Relaxed point defects in Cd8TeS15 (R3)

Each is one defect in a periodic cell, named by the atoms that it adds and removes. Nearby atoms may have rearranged, and its site needn't be the most stable one. Unless it was free, the lattice is the bulk crystal's, which may come from another functional.

One Cd vacancy (Cd31S60Te4, charge -2), loosely relaxed in r2SCAN+rVV10:
95
Lattice="0 10.4287 7.3332 9.0315 -5.2143 7.3332 9.0315 5.2143 -7.3332" pbc="T T T"
Te 9.004 5.268 -6.172
S 9.866 3.092 -3.291
S 6.74 5.562 -3.298
S 10.443 6.987 -3.293
S 4.529 2.622 -2.605
S 13.558 2.602 -2.579
S 9.005 10.406 -2.607
Cd 2.264 1.319 -1.812
Cd 6.762 1.314 -1.799
Cd 11.283 1.313 -1.833
Cd 8.996 5.234 -1.826
S 7.61 3.446 -0.362
S 11.279 4.9 -0.388
S 8.152 7.335 -0.323
S 14.394 0.487 0.327
S 2.269 2.938 0.304
S 11.289 2.955 0.339
S 5.918 4.425 0.347
S 14.974 4.381 0.325
S 9.867 8.31 0.335
S 5.341 0.521 0.393
S 6.784 10.746 0.353
S 10.455 12.214 0.356
Te 9.055 0.019 1.146
Te 4.068 7.615 1.225
Te 13.6 7.754 1.165
Cd 13.557 2.622 1.826
Cd 4.512 10.34 1.83
Cd 9.036 10.422 1.828
Cd 4.464 2.711 1.893
Cd 9.024 2.794 1.871
Cd 11.143 6.461 1.866
Cd 6.632 6.618 1.864
S 8.927 5.295 2.651
S 3.11 0.819 3.322
S 12.156 0.827 3.28
S 6.756 2.281 3.312
S 15.79 2.301 3.325
S 12.676 4.707 3.326
S 3.651 4.793 3.335
S 7.628 8.655 3.328
S 11.288 10.114 3.322
S 8.184 12.531 3.333
S 2.335 8.158 3.944
S 9.857 -2.132 4.02
S 6.797 0.334 4.034
S 10.459 1.792 3.986
S 14.378 5.688 4.006
S 11.294 8.167 4.041
S 15 9.588 4.04
S 5.38 5.645 4.109
S 5.959 9.643 4.059
S 9.044 5.228 4.724
Cd 2.271 3.949 5.437
Cd 0.117 7.783 5.434
Cd 4.534 0.013 5.484
Cd 9.087 0.01 5.535
Cd 13.471 0.04 5.526
Cd 6.777 3.901 5.509
Cd 11.295 3.865 5.537
Cd 15.774 3.906 5.514
Cd 4.49 7.824 5.46
Cd 9.031 7.806 5.505
Cd 13.573 7.809 5.507
S 4.495 2.595 6.1
S 9.035 10.423 6.081
S 13.563 2.619 6.164
S 7.625 -1.813 6.936
S 8.165 2.149 6.918
S 11.27 -0.309 6.981
S 3.12 6.027 6.991
S 12.163 6.045 6.951
S 6.758 7.511 6.97
S 15.832 7.48 6.961
S 3.683 9.937 6.99
S 12.702 9.941 6.951
S 9.887 3.058 7.648
S 6.791 5.565 7.698
S 10.473 7.015 7.667
Cd 9.11 5.141 9.101
Cd 9.075 -2.351 9.208
Cd 7.028 1.163 9.195
Cd 4.539 5.299 9.19
Cd 11.425 9.03 9.213
Cd 15.681 9.046 9.192
Cd 2.344 9.077 9.188
Cd 6.669 9.071 9.199
S 9.242 0.098 9.994
S 13.57 7.733 9.989
S 4.509 7.808 10.015
S 8.2 7.283 10.614
S 7.665 3.412 10.654
S 11.291 4.941 10.719
Cd 6.813 6.491 12.804
S 9.049 5.169 13.432

One Cd vacancy (Cd31S60Te4, charge -4), loosely relaxed in r2SCAN+rVV10:
95
Lattice="0 10.4287 7.3332 9.0315 -5.2143 7.3332 9.0315 5.2143 -7.3332" pbc="T T T"
Te 9.03 5.213 -6.137
Cd 11.335 3.78 -5.292
Cd 6.634 3.937 -5.299
Cd 9.12 7.927 -5.298
S 9.785 3.09 -3.222
S 6.818 5.616 -3.228
S 10.493 6.933 -3.224
S 4.496 2.589 -2.556
S 13.58 2.597 -2.556
S 9.027 10.455 -2.557
S 11.266 4.782 -0.752
S 7.557 3.475 -0.709
S 8.237 7.37 -0.7
S 11.415 2.956 0.231
S 5.888 4.277 0.236
S 9.776 8.417 0.217
S 5.362 0.438 0.347
S 6.744 10.785 0.345
S 14.399 0.503 0.356
S 2.265 2.924 0.354
S 14.999 4.419 0.351
S 10.436 12.22 0.353
Te 9.049 0.139 1.164
Te 4.615 7.736 1.161
Te 13.387 7.753 1.174
Cd 10.926 6.287 1.332
Cd 8.997 2.992 1.418
Cd 7.113 6.35 1.444
Cd 4.568 2.574 1.826
Cd 13.543 2.672 1.84
Cd 8.983 10.403 1.834
Cd 6.73 -1.351 1.905
Cd 15.842 6.504 1.91
Cd 4.511 10.486 1.902
Cd 13.468 10.536 1.948
Cd 11.428 -1.289 1.953
Cd 2.194 6.387 1.955
S 9.044 5.213 2.495
S 3.162 0.861 3.274
S 12.146 0.854 3.342
S 6.819 2.31 3.328
S 15.738 2.304 3.273
S 3.702 4.694 3.338
S 12.651 4.76 3.324
S 7.624 8.578 3.322
S 11.25 10.099 3.342
S 8.192 12.476 3.274
S 11.351 8.114 3.942
S 10.385 1.771 3.953
S 5.379 5.752 3.953
S 9.868 -2.131 4.081
S 6.793 0.362 4.057
S 14.359 5.689 4.066
S 2.259 8.163 4.079
S 5.957 9.58 4.061
S 14.977 9.61 4.078
Cd 11.157 3.939 5.403
Cd 6.878 4.015 5.415
Cd 9.096 7.688 5.404
Cd 6.799 -3.879 5.5
Cd 9.059 0.018 5.548
Cd 4.563 0.068 5.493
Cd 13.584 0.051 5.459
Cd 2.301 3.851 5.454
Cd 15.729 3.914 5.486
Cd 4.518 7.789 5.545
Cd 13.522 7.845 5.544
Cd 18.024 7.82 5.495
Cd 2.278 11.696 5.499
Cd 6.813 11.669 5.489
Cd 11.23 11.732 5.458
S 9.04 5.216 5.683
S 4.645 2.683 6.113
S 13.418 2.664 6.103
S 9.048 10.278 6.105
S 7.665 -1.795 7.022
S 11.313 -0.34 6.975
S 3.081 6.011 6.971
S 15.788 7.542 7.023
S 3.641 9.904 7.024
S 12.701 9.973 6.977
S 8.194 2.048 7.076
S 12.198 6.086 7.068
S 6.698 7.507 7.071
S 9.925 2.901 7.835
S 6.592 5.584 7.84
S 10.588 7.146 7.838
Cd 9.042 5.212 8.823
S 8.988 0.009 10.042
S 4.544 7.846 10.043
S 13.559 7.78 10.044
S 7.635 3.47 10.632
S 11.237 4.875 10.638
S 8.224 7.29 10.638
S 9.037 5.209 13.455

One Cd vacancy (Cd31S60Te4, charge -1, atomic moments summing to 0.7 μB), loosely relaxed in r2SCAN+rVV10:
95
Lattice="0 10.4287 7.3332 9.0315 -5.2143 7.3332 9.0315 5.2143 -7.3332" pbc="T T T"
Te 9.012 5.267 -6.168
S 9.864 3.09 -3.292
S 6.745 5.566 -3.292
S 10.448 7.003 -3.29
S 4.527 2.614 -2.605
S 13.557 2.603 -2.578
S 9.01 10.408 -2.611
Cd 2.262 1.319 -1.807
Cd 6.761 1.307 -1.805
Cd 11.284 1.312 -1.836
Cd 9.006 5.232 -1.828
S 7.613 3.447 -0.363
S 11.28 4.906 -0.385
S 8.138 7.339 -0.316
S 14.396 0.48 0.328
S 2.274 2.959 0.307
S 11.289 2.958 0.335
S 5.918 4.421 0.341
S 14.978 4.387 0.326
S 9.852 8.313 0.336
S 5.346 0.516 0.385
S 6.771 10.728 0.351
S 10.451 12.215 0.35
Te 9.047 0.009 1.138
Te 4.052 7.598 1.247
Te 13.594 7.761 1.159
Cd 13.556 2.614 1.806
Cd 4.493 10.392 1.832
Cd 9.036 10.431 1.84
Cd 4.478 2.696 1.884
Cd 9.03 2.779 1.863
Cd 11.144 6.465 1.862
Cd 6.677 6.567 1.869
S 8.946 5.279 2.655
S 3.112 0.828 3.325
S 12.162 0.832 3.286
S 6.763 2.287 3.321
S 15.778 2.307 3.341
S 12.681 4.703 3.323
S 3.652 4.802 3.328
S 7.619 8.644 3.311
S 11.288 10.112 3.319
S 8.179 12.535 3.332
S 2.328 8.146 3.929
S 9.867 -2.141 4.018
S 6.8 0.338 4.041
S 10.462 1.792 3.992
S 14.375 5.68 4.015
S 11.291 8.162 4.032
S 5.943 9.635 4.028
S 15.002 9.585 4.041
S 5.368 5.657 4.087
S 9.028 5.225 4.725
Cd 0.105 7.788 5.443
Cd 4.533 0.012 5.483
Cd 9.091 -0.003 5.524
Cd 13.484 0.02 5.507
Cd 2.27 3.947 5.456
Cd 6.791 3.893 5.51
Cd 11.291 3.886 5.502
Cd 15.778 3.907 5.506
Cd 4.481 7.84 5.477
Cd 9.031 7.813 5.504
Cd 13.562 7.817 5.508
S 4.516 2.61 6.096
S 9.031 10.424 6.073
S 13.541 2.606 6.202
S 7.63 -1.808 6.939
S 8.209 2.143 6.949
S 12.16 6.036 6.947
S 11.289 -0.296 6.977
S 3.117 6.024 6.993
S 6.755 7.508 6.963
S 15.814 7.463 6.969
S 3.674 9.945 6.996
S 12.7 9.941 6.953
S 9.914 3.093 7.639
S 6.786 5.558 7.682
S 10.471 7.007 7.667
Cd 9.09 5.159 9.121
Cd 9.066 -2.354 9.208
Cd 7.013 1.16 9.205
Cd 4.543 5.305 9.199
Cd 11.421 9.037 9.205
Cd 2.346 9.073 9.2
Cd 6.666 9.069 9.201
Cd 15.686 9.05 9.191
S 9.238 0.101 9.995
S 4.511 7.81 10.016
S 13.567 7.751 9.991
S 8.198 7.287 10.623
S 7.665 3.406 10.656
S 11.297 4.927 10.715
Cd 6.809 6.493 12.807
S 9.051 5.171 13.435

One Te vacancy (Cd32S60Te3, charge -2), loosely relaxed in r2SCAN+rVV10:
95
Lattice="0 10.4287 7.3332 9.0315 -5.2143 7.3332 9.0315 5.2143 -7.3332" pbc="T T T"
Cd 7.087 4.091 -5.709
Cd 9.011 7.406 -5.709
S 9.895 3.13 -3.433
S 6.796 5.525 -3.437
S 10.428 7.009 -3.4
S 4.471 2.602 -2.604
S 13.581 2.587 -2.609
S 9.022 10.481 -2.604
Cd 6.761 1.378 -1.873
Cd 11.311 1.35 -1.894
Cd 9.025 5.23 -1.926
Cd 13.511 5.181 -1.876
Cd 6.829 9.111 -1.893
Cd 11.233 9.126 -1.876
S 7.65 3.453 -0.382
S 11.255 4.906 -0.393
S 8.172 7.31 -0.368
S 5.416 0.486 0.344
S 14.349 0.496 0.326
S 2.271 2.949 0.321
S 11.282 2.949 0.317
S 5.941 4.407 0.324
S 14.945 4.431 0.324
S 9.867 8.29 0.328
S 6.757 10.727 0.328
S 10.452 12.184 0.334
Te 9.025 -0.03 1.139
Te 13.575 7.819 1.139
Te 4.397 7.892 1.185
Cd 2.013 -1.14 1.63
Cd 4.51 2.589 1.791
Cd 13.558 2.622 1.814
Cd 6.786 6.509 1.849
Cd 11.17 6.465 1.849
Cd 9.01 10.436 1.799
Cd 9.036 2.735 1.856
S 8.996 5.234 2.674
S 15.867 2.276 3.217
S 8.167 12.613 3.235
S 3.071 0.769 3.252
S 12.13 0.819 3.278
S 6.744 2.296 3.312
S 3.677 4.703 3.321
S 12.687 4.719 3.304
S 7.65 8.652 3.318
S 11.269 10.109 3.305
S 6.777 0.347 4.033
S 10.445 1.785 4.024
S 5.36 5.679 4.048
S 14.374 5.696 4.022
S 11.309 8.16 4.029
S 9.882 -2.179 4.066
S 2.217 8.174 4.078
S 5.973 9.628 4.069
S 15.01 9.645 4.053
S 9.05 5.21 4.75
Cd 13.575 -0.026 5.426
Cd 9.048 -0.007 5.516
Cd 6.767 3.908 5.498
Cd 11.375 3.851 5.504
Cd 4.514 7.821 5.495
Cd 9.045 7.835 5.49
Cd 13.562 7.835 5.521
Cd 16.016 11.587 5.665
S 13.654 2.547 6.011
S 4.493 2.6 6.066
S 9.045 10.461 6.066
S 7.613 -1.767 6.962
S 11.307 -0.296 6.962
S 8.17 2.13 6.962
S 3.128 6.009 6.968
S 12.14 6.02 6.965
S 6.781 7.499 6.971
S 15.807 7.484 6.972
S 3.704 9.944 6.97
S 12.651 9.935 6.953
S 9.876 3.092 7.654
S 6.796 5.543 7.681
S 10.439 6.99 7.67
Cd 6.951 1.204 9.235
Cd 11.104 1.217 9.233
Cd 9.045 5.207 9.18
Cd 4.544 5.387 9.218
Cd 6.619 9.021 9.248
Cd 11.431 9.002 9.219
Cd 13.562 5.415 9.267
S 9.037 -0.157 9.989
S 4.403 7.882 9.984
S 13.674 7.9 9.987
S 7.665 3.43 10.699
S 11.249 4.932 10.748
S 8.166 7.273 10.743
Cd 9.06 2.917 12.976
Cd 11.034 6.375 12.996
S 9.032 5.2 14.616

One Te vacancy (Cd32S60Te3, charge -4), loosely relaxed in r2SCAN+rVV10:
95
Lattice="0 10.4287 7.3332 9.0315 -5.2143 7.3332 9.0315 5.2143 -7.3332" pbc="T T T"
Cd 9.255 6.825 -5.86
Cd 7.497 4.178 -5.833
Cd 10.671 4.36 -5.58
S 6.978 5.445 -3.537
S 9.921 3.03 -3.252
S 10.543 7.033 -3.254
S 4.454 2.61 -2.606
S 13.554 2.604 -2.572
S 8.991 10.496 -2.591
Cd 9.076 5.222 -1.917
Cd 6.813 9.128 -1.851
Cd 6.75 1.405 -1.819
Cd 11.256 9.154 -1.814
Cd 11.308 1.315 -1.708
Cd 13.586 5.213 -1.726
S 7.643 3.449 -0.35
S 11.273 4.877 -0.337
S 8.176 7.331 -0.349
S 5.304 0.493 0.349
S 2.298 2.871 0.329
S 5.923 4.407 0.327
S 14.416 0.542 0.426
S 14.969 4.341 0.416
S 9.842 8.347 0.367
S 6.758 10.778 0.351
S 10.4 12.309 0.38
S 11.381 2.956 0.458
Te 8.998 -0.046 1.149
Te 4.385 7.896 1.054
Te 13.585 7.893 1.165
Cd 11.132 6.528 1.82
Cd 9.014 10.51 1.843
Cd 4.512 2.586 1.88
Cd 9.096 2.737 1.871
Cd 6.678 6.577 1.86
Cd 2.165 6.5 1.97
Cd 4.511 10.495 1.99
Cd 13.692 2.557 2.315
S 8.935 5.262 2.663
S 16.287 2.147 3.026
S 11.982 0.63 3.215
S 6.777 2.295 3.322
S 12.625 4.9 3.261
S 7.618 8.686 3.338
S 8.193 12.597 3.329
S 3.197 0.803 3.424
S 3.679 4.702 3.374
S 11.249 10.167 3.37
S 9.811 -2.184 4.021
S 10.425 1.719 4.05
S 14.345 5.799 4.001
S 11.267 8.203 4.037
S 14.931 9.615 4.01
S 6.777 0.353 4.054
S 5.349 5.689 4.102
S 2.159 8.212 4.143
S 5.977 9.66 4.15
S 9.083 5.187 4.735
S 13.807 2.501 5.087
Cd 13.581 -0.001 5.446
Cd 6.8 3.937 5.496
Cd 9.011 7.8 5.466
Cd 4.469 7.861 5.484
Cd 13.523 7.855 5.528
Cd 9.024 -0.047 5.559
Cd 11.608 3.701 5.604
S 4.529 2.643 6.11
S 9.017 10.43 6.09
S 8.161 2.135 6.945
S 6.75 7.517 6.95
S 7.633 -1.809 6.986
S 11.276 -0.355 7.009
S 12.154 6.008 6.958
S 3.057 6.086 6.988
S 15.8 7.531 7.023
S 3.597 9.932 7.026
S 12.757 9.937 7.046
S 9.872 3.091 7.63
S 10.422 6.939 7.628
S 6.747 5.575 7.685
Cd 6.949 1.161 9.202
Cd 8.996 5.178 9.165
Cd 4.477 5.458 9.221
Cd 11.4 8.857 9.195
Cd 6.541 9.07 9.217
S 9.085 -0.112 10
S 13.68 7.821 9.985
S 4.336 7.933 10.026
S 7.591 3.425 10.647
S 8.12 7.307 10.6
S 11.199 4.922 10.714
Cd 6.785 6.509 12.824
Cd 8.972 2.793 12.891
Cd 11.054 6.402 12.909
S 8.826 5.27 13.693

One Te vacancy (Cd32S60Te3, charge -1, atomic moments summing to 0.6 μB), relaxed in r2SCAN+rVV10:
95
Lattice="0 10.4287 7.3332 9.0315 -5.2143 7.3332 9.0315 5.2143 -7.3332" pbc="T T T"
S 9.031 5.212 -7.32
Cd 9.016 7.482 -5.715
S 6.811 5.511 -3.456
S 9.895 3.14 -3.449
S 10.407 6.998 -3.436
S 4.479 2.598 -2.607
S 13.575 2.594 -2.609
S 9.025 10.472 -2.607
Cd 6.762 1.366 -1.875
Cd 11.31 1.35 -1.891
Cd 9.028 5.222 -1.921
Cd 13.511 5.184 -1.876
Cd 6.825 9.109 -1.887
Cd 11.234 9.121 -1.885
S 7.651 3.439 -0.387
S 11.26 4.906 -0.393
S 8.177 7.309 -0.38
S 5.39 0.485 0.339
S 14.364 0.503 0.334
S 2.28 2.947 0.33
S 11.283 2.949 0.313
S 5.947 4.401 0.316
S 14.954 4.417 0.329
S 9.872 8.29 0.318
S 6.766 10.742 0.33
S 10.446 12.19 0.338
Te 9.028 -0.036 1.138
Te 13.585 7.826 1.141
Te 4.433 7.879 1.162
Cd 2.033 -1.155 1.63
Cd 7.053 14.49 1.618
Cd 4.525 2.594 1.807
Cd 13.553 2.628 1.82
Cd 11.18 6.468 1.849
Cd 9.014 10.425 1.81
Cd 9.04 2.726 1.853
Cd 6.823 6.483 1.851
S 9.015 5.223 2.674
S 3.063 0.767 3.23
S 15.872 2.267 3.211
S 8.17 12.614 3.222
S 12.143 0.82 3.29
S 6.754 2.292 3.314
S 3.667 4.705 3.314
S 12.691 4.717 3.311
S 7.641 8.649 3.317
S 11.273 10.116 3.304
S 6.771 0.342 4.032
S 10.455 1.787 4.025
S 5.353 5.679 4.039
S 14.381 5.69 4.029
S 11.298 8.166 4.026
S 9.878 -2.181 4.082
S 2.211 8.182 4.088
S 5.958 9.624 4.052
S 15.013 9.644 4.075
S 9.04 5.213 4.75
Cd 13.578 -0.032 5.434
Cd 9.043 0.004 5.504
Cd 6.761 3.906 5.497
Cd 11.339 3.873 5.498
Cd 4.516 7.814 5.491
Cd 9.042 7.839 5.492
Cd 13.545 7.828 5.509
Cd 11.082 -4.017 5.661
Cd 0.022 8.064 5.653
Cd 15.971 11.616 5.653
S 13.617 2.563 6.037
S 4.484 2.595 6.067
S 9.044 10.468 6.066
S 7.618 -1.773 6.957
S 11.294 -0.309 6.963
S 8.175 2.129 6.968
S 3.119 6.02 6.964
S 12.139 6.018 6.968
S 6.779 7.5 6.968
S 15.798 7.488 6.962
S 3.692 9.938 6.962
S 12.679 9.938 6.96
S 9.876 3.097 7.664
S 6.792 5.546 7.677
S 10.442 6.993 7.673
Cd 6.949 1.212 9.239
Cd 11.111 1.229 9.227
Cd 9.039 5.21 9.176
Cd 4.548 5.391 9.217
Cd 6.62 9.02 9.241
Cd 11.433 9.003 9.221
Cd 13.553 5.411 9.253
S 9.038 -0.142 9.985
S 4.406 7.881 9.984
S 13.667 7.894 9.985
S 7.684 3.439 10.738
S 11.236 4.941 10.762
S 8.165 7.263 10.759

One S vacancy (Cd32S59Te4, charge -2), loosely relaxed in r2SCAN+rVV10:
95
Lattice="0 10.4287 7.3332 9.0315 -5.2143 7.3332 9.0315 5.2143 -7.3332" pbc="T T T"
Te 9.033 5.213 -6.19
S 9.859 3.065 -3.335
S 6.765 5.568 -3.336
S 10.476 7.002 -3.336
S 4.536 2.609 -2.597
S 13.531 2.629 -2.6
S 9.023 10.407 -2.597
Cd 2.282 1.309 -1.823
Cd 15.789 1.321 -1.821
Cd 9.033 5.216 -1.831
Cd 9.025 13.01 -1.822
S 7.622 3.383 -0.458
S 11.325 4.911 -0.453
S 8.145 7.347 -0.436
S 5.376 0.477 0.327
S 14.366 0.487 0.343
S 2.282 2.958 0.343
S 11.265 2.97 0.282
S 5.981 4.413 0.287
S 14.962 4.411 0.332
S 9.868 8.251 0.289
S 6.768 10.748 0.328
S 10.457 12.19 0.344
Te 9.037 0.29 1.164
Te 4.751 7.675 1.162
Te 13.293 7.687 1.167
Cd 4.59 2.633 1.796
Cd 13.492 2.653 1.797
Cd 9.023 10.35 1.796
Cd 6.788 -1.31 1.863
Cd 11.309 -1.284 1.883
Cd 2.256 6.487 1.877
Cd 15.797 6.53 1.867
Cd 4.506 10.424 1.859
Cd 13.528 10.442 1.877
Cd 9.08 3.461 1.976
Cd 7.472 6.059 2.004
Cd 10.534 6.12 1.994
S 3.142 0.834 3.27
S 12.142 0.853 3.315
S 15.77 2.302 3.275
S 6.805 2.366 3.338
S 3.698 4.699 3.312
S 12.611 4.709 3.341
S 7.682 8.561 3.34
S 11.254 10.088 3.315
S 8.183 12.502 3.274
S 6.8 0.399 4.025
S 10.422 1.829 3.955
S 5.404 5.696 3.958
S 14.32 5.682 4.031
S 11.269 8.111 3.952
S 5.981 9.55 4.024
S 9.877 -2.122 4.077
S 2.258 8.148 4.071
S 14.961 9.615 4.076
S 9.027 5.228 4.784
Cd 4.549 0.066 5.467
Cd 9.05 0.052 5.484
Cd 13.563 0.05 5.485
Cd 2.302 3.868 5.486
Cd 15.737 3.899 5.469
Cd 4.544 7.779 5.482
Cd 13.494 7.814 5.483
Cd 6.818 11.665 5.466
Cd 11.244 11.718 5.483
Cd 6.913 4.005 5.559
Cd 11.136 3.981 5.554
Cd 9.046 7.663 5.572
S 13.461 2.643 6.107
S 4.603 2.661 6.11
S 9.05 10.329 6.11
S 11.3 -0.31 6.95
S 3.113 6.007 6.949
S 7.626 -1.771 6.951
S 8.196 2.103 7.039
S 12.142 6.053 7.033
S 6.743 7.491 7.036
S 15.782 7.487 6.95
S 3.683 9.928 6.95
S 12.678 9.945 6.954
S 9.884 3.057 7.776
S 6.743 5.554 7.78
S 10.475 7.031 7.786
Cd 9.043 -2.436 9.187
Cd 9.032 5.212 9.173
Cd 2.401 9.03 9.189
Cd 15.654 9.042 9.189
S 9.017 0.056 9.994
S 4.577 7.801 9.991
S 13.504 7.779 9.994
S 7.61 3.429 10.674
S 11.285 4.875 10.673
S 8.195 7.338 10.676
S 9.037 5.209 13.411

One S vacancy (Cd32S59Te4, charge -4), loosely relaxed in r2SCAN+rVV10:
95
Lattice="0 10.4287 7.3332 9.0315 -5.2143 7.3332 9.0315 5.2143 -7.3332" pbc="T T T"
Te 9.044 5.21 -6.168
S 9.851 3.071 -3.364
S 6.715 5.588 -3.357
S 10.487 6.996 -3.32
S 4.526 2.602 -2.608
S 13.525 2.595 -2.61
S 9.184 10.437 -2.592
Cd 8.958 5.198 -1.874
Cd 2.29 1.315 -1.799
Cd 15.764 1.307 -1.784
S 11.262 4.859 -0.582
S 8.126 7.438 -0.575
S 7.633 3.388 -0.446
S 11.118 2.917 0.139
S 5.943 4.379 0.236
S 9.819 8.348 0.195
S 5.4 0.46 0.332
S 10.477 12.195 0.341
S 14.282 0.536 0.364
S 2.289 2.927 0.388
S 14.936 4.424 0.373
S 6.787 10.8 0.38
Te 4.799 7.674 1.134
Te 9.063 0.349 1.165
Te 13.372 7.666 1.192
Cd 10.699 6.367 1.735
Cd 11.287 -1.292 1.831
Cd 4.646 2.621 1.802
Cd 13.287 2.78 1.836
Cd 8.999 10.373 1.837
Cd 6.87 -1.298 1.88
Cd 15.596 -1.314 1.866
Cd 18.041 2.751 1.916
Cd 7.571 5.996 1.903
Cd 2.316 6.523 1.865
Cd 4.514 10.418 1.854
Cd 13.526 10.455 1.89
Cd 15.885 6.481 2.074
Cd 9.359 3.809 2.456
S 11.834 4.494 3.07
S 15.669 2.312 3.228
S 8.17 12.528 3.243
S 3.147 0.837 3.264
S 12.087 0.786 3.348
S 3.736 4.709 3.292
S 7.652 8.558 3.315
S 11.248 10.089 3.302
S 6.829 2.319 3.358
S 10.29 1.582 4.001
S 5.431 5.708 3.951
S 11.301 8.117 3.953
S 5.987 9.591 4.042
S 9.889 -2.155 4.076
S 6.75 0.356 4.06
S 14.579 5.773 4.098
S 2.271 8.162 4.077
S 15.007 9.652 4.066
S 8.947 5.126 4.919
Cd 2.369 3.905 5.444
Cd 15.764 4.043 5.414
Cd 13.649 7.709 5.411
Cd 4.532 0.013 5.475
Cd 13.515 0.039 5.493
Cd 11.19 3.973 5.532
Cd 9.035 7.632 5.478
Cd 4.581 7.779 5.464
Cd 18.046 7.8 5.504
Cd 6.857 11.722 5.473
Cd 11.206 11.659 5.469
Cd 8.99 -0.054 5.58
Cd 6.837 3.932 5.597
S 4.582 2.636 6.123
S 13.474 2.65 6.077
S 9.013 10.274 6.11
S 12.707 9.867 6.897
S 7.575 -1.815 7.007
S 11.287 -0.346 6.987
S 3.151 6.028 6.967
S 12.152 6.045 7.014
S 6.763 7.489 7.046
S 15.853 7.547 7.046
S 3.703 9.92 6.954
S 8.173 2.05 7.134
S 10.47 7.024 7.738
S 9.89 3.027 7.768
S 6.732 5.558 7.802
Cd 9.069 5.232 9.128
Cd 2.422 9.026 9.191
S 9.147 0.034 10.006
S 4.606 7.815 9.984
S 13.478 7.768 9.986
S 7.689 3.533 10.668
S 11.311 4.888 10.679
S 8.201 7.311 10.693
S 9.039 5.222 13.433

One S vacancy (Cd32S59Te4, charge -3, atomic moments summing to 0.5 μB), loosely relaxed in r2SCAN+rVV10:
95
Lattice="0 10.4287 7.3332 9.0315 -5.2143 7.3332 9.0315 5.2143 -7.3332" pbc="T T T"
Te 9.044 5.198 -6.166
S 9.836 3.095 -3.336
S 6.731 5.571 -3.324
S 10.47 6.996 -3.296
S 4.547 2.61 -2.583
S 13.549 2.585 -2.618
S 9.145 10.412 -2.555
Cd 2.286 1.323 -1.793
Cd 6.852 1.309 -1.81
Cd 15.776 1.294 -1.794
Cd 8.955 5.219 -1.82
Cd 9.022 13.025 -1.824
S 11.291 4.852 -0.582
S 8.117 7.36 -0.381
S 7.691 3.417 -0.284
S 11.199 2.889 0.08
S 5.393 0.476 0.345
S 5.972 4.414 0.332
S 9.843 8.286 0.309
S 10.474 12.2 0.349
S 14.302 0.519 0.36
S 2.294 2.926 0.398
S 14.952 4.411 0.383
S 6.794 10.793 0.373
Te 4.715 7.74 1.129
Te 13.541 7.748 1.146
Te 9.088 0.311 1.166
Cd 11.049 6.466 1.748
Cd 4.609 2.621 1.844
Cd 13.335 2.738 1.832
Cd 9.006 10.416 1.845
Cd 6.872 -1.314 1.866
Cd 15.614 -1.32 1.867
Cd 18.04 2.728 1.923
Cd 7.32 6.098 2.113
Cd 15.928 6.419 2.116
Cd 9.337 3.544 2.211
S 11.716 4.415 2.975
S 3.129 0.834 3.289
S 6.829 2.294 3.337
S 15.695 2.304 3.284
S 3.665 4.721 3.299
S 7.641 8.614 3.32
S 11.275 10.097 3.273
S 8.151 12.543 3.293
S 12.104 0.774 3.357
S 6.76 0.334 4.048
S 10.312 1.565 4.03
S 5.348 5.692 4.016
S 11.303 8.145 3.98
S 5.956 9.611 4.032
S 15.016 9.637 4.044
S 9.899 -2.16 4.058
S 14.502 5.712 4.066
S 2.259 8.169 4.058
S 8.833 5.231 4.602
Cd 11.091 4.009 5.434
Cd 13.665 7.691 5.385
Cd 11.23 11.64 5.423
Cd 4.555 -0.003 5.479
Cd 13.538 0.051 5.524
Cd 2.33 3.881 5.487
Cd 6.87 3.921 5.544
Cd 15.743 4.022 5.453
Cd 9.027 7.668 5.478
Cd 4.553 7.818 5.477
Cd 8.992 -0.073 5.579
S 4.583 2.634 6.077
S 13.457 2.661 6.066
S 9.016 10.309 6.104
S 12.72 9.855 6.897
S 7.589 -1.829 7.017
S 11.296 -0.346 6.997
S 3.137 6.022 6.965
S 12.115 6.018 6.953
S 6.77 7.501 7.014
S 15.846 7.538 7.03
S 3.697 9.933 6.969
S 8.164 2.067 7.086
S 9.883 3.075 7.669
S 6.766 5.558 7.739
S 10.45 7.019 7.696
Cd 9.068 5.232 9.133
Cd 11.297 1.332 9.17
Cd 4.535 5.304 9.203
Cd 13.519 5.261 9.167
Cd 2.412 9.026 9.213
Cd 11.316 9.125 9.152
S 9.158 0.009 10.04
S 4.614 7.835 9.976
S 13.495 7.787 10.008
S 7.701 3.508 10.661
S 11.297 4.904 10.683
S 8.208 7.303 10.687
S 9.042 5.224 13.437
